Relaxed structures from a DFT study of one CH4 molecule on free-standing graphene with a six-atom hole (one ring) whose 6 rim atoms are replaced by O

They can include metastable forms, forms that only their symmetry keeps from distorting, and reference structures, such as a clean host or a free molecule. Many lattices were held, and may come from another functional. Learned potentials proposed many of the starting structures, and made any amorphous part.

A sheet (61 C, 4 H and 6 O atoms), relaxed in r2SCAN+rVV10:
71
Lattice="14.7365 0 0 -7.3683 12.7622 0 0 0 14" pbc="T T F"
C 3.724 9.241 4.842
C 6.169 9.265 4.845
C 2.482 9.944 4.847
C 4.951 9.969 4.836
C 2.494 11.371 4.849
O 4.937 11.362 4.83
C 3.738 12.07 4.845
C 3.66 0.716 4.859
C 6.142 0.719 4.859
C 8.625 0.719 4.858
C 11.106 0.715 4.852
O 2.461 1.424 4.859
C 4.904 1.415 4.86
C 7.383 1.433 4.859
C 9.862 1.415 4.857
O 12.306 1.424 4.853
O 0.015 2.836 4.858
C 2.447 2.817 4.859
C 4.916 2.841 4.859
C 7.383 2.841 4.86
C 9.851 2.841 4.858
C 12.319 2.817 4.856
C -1.198 3.521 4.857
C 1.228 3.521 4.858
C 3.675 3.545 4.859
C 6.143 3.55 4.86
C 8.624 3.55 4.859
C 11.092 3.545 4.857
C -1.215 4.948 4.858
C 1.245 4.948 4.858
C 3.691 4.964 4.858
C 6.149 4.979 4.858
C 8.617 4.979 4.859
C 11.075 4.964 4.858
C -2.436 5.672 4.858
C 0.015 5.671 4.857
C 2.466 5.672 4.857
C 4.93 5.683 4.857
C 7.383 5.699 4.858
C 9.837 5.683 4.858
C -2.439 7.104 4.858
C 0.015 7.088 4.857
C 2.468 7.104 4.854
C 4.932 7.115 4.853
C 7.383 7.115 4.856
C 9.834 7.115 4.857
C -3.677 7.822 4.858
C -1.219 7.808 4.857
C 1.249 7.808 4.854
C 3.707 7.822 4.85
C 6.153 7.839 4.852
C 8.613 7.838 4.856
C -3.694 9.241 4.858
C -1.226 9.236 4.857
C 1.255 9.236 4.853
C 8.596 9.266 4.855
C -2.452 9.945 4.858
C 0.015 9.945 4.856
C -4.921 9.969 4.857
O 7.383 9.951 4.852
O -4.908 11.362 4.858
C -2.464 11.371 4.858
C 0.015 11.353 4.857
C -3.708 12.071 4.858
C -1.226 12.067 4.859
C 1.256 12.067 4.855
H 5.549 11.122 7.599
H 3.791 10.856 7.692
H 4.91 9.497 7.951
C 4.759 10.566 8.104
H 4.779 10.788 9.17

A sheet (61 C, 4 H and 6 O atoms), relaxed in r2SCAN+rVV10:
71
Lattice="14.7365 0 0 -7.3683 12.7622 0 0 0 14" pbc="T T F"
O 2.445 1.412 5.747
O 12.291 1.412 5.745
O -0.001 2.824 5.746
O 7.368 9.938 5.745
O -4.923 11.35 5.745
O 4.922 11.35 5.744
C 3.645 0.704 5.752
C 6.126 0.708 5.755
C 8.609 0.707 5.755
C 11.091 0.704 5.751
C 4.889 1.403 5.754
C 7.368 1.421 5.756
C 9.847 1.403 5.753
C 2.431 2.805 5.752
C 4.9 2.83 5.755
C 7.368 2.829 5.756
C 9.835 2.83 5.754
C 12.304 2.805 5.751
C -1.214 3.509 5.751
C 1.213 3.509 5.752
C 3.659 3.533 5.754
C 6.127 3.538 5.756
C 8.608 3.538 5.755
C 11.076 3.533 5.753
C -1.23 4.936 5.754
C 1.229 4.936 5.754
C 3.675 4.952 5.756
C 6.133 4.967 5.756
C 8.602 4.967 5.755
C 11.06 4.952 5.755
C -2.451 5.66 5.755
C 0 5.659 5.754
C 2.45 5.66 5.755
C 4.914 5.671 5.756
C 7.368 5.687 5.755
C 9.821 5.671 5.756
C -2.454 7.092 5.756
C 0 7.076 5.755
C 2.453 7.092 5.756
C 4.917 7.103 5.755
C 7.368 7.103 5.754
C 9.818 7.103 5.755
C -3.693 7.81 5.755
C -1.235 7.796 5.755
C 1.234 7.796 5.755
C 3.692 7.81 5.755
C 6.138 7.827 5.753
C 8.597 7.827 5.754
C -3.709 9.229 5.754
C -1.241 9.225 5.755
C 1.24 9.224 5.755
C 3.708 9.229 5.753
C 6.154 9.253 5.751
C 8.581 9.254 5.751
C -2.468 9.933 5.754
C 0 9.933 5.755
C 2.467 9.933 5.754
C -4.937 9.957 5.751
C 4.936 9.957 5.75
C -0.001 11.341 5.756
C -2.479 11.36 5.754
C 2.478 11.359 5.753
C -3.723 12.059 5.751
C -1.242 12.055 5.755
C 1.241 12.055 5.755
C 3.722 12.059 5.75
H 7.362 12.755 6.801
C 7.357 12.756 7.889
H 6.327 12.728 8.248
H 0.476 0.899 8.254
H -6.842 11.881 8.256
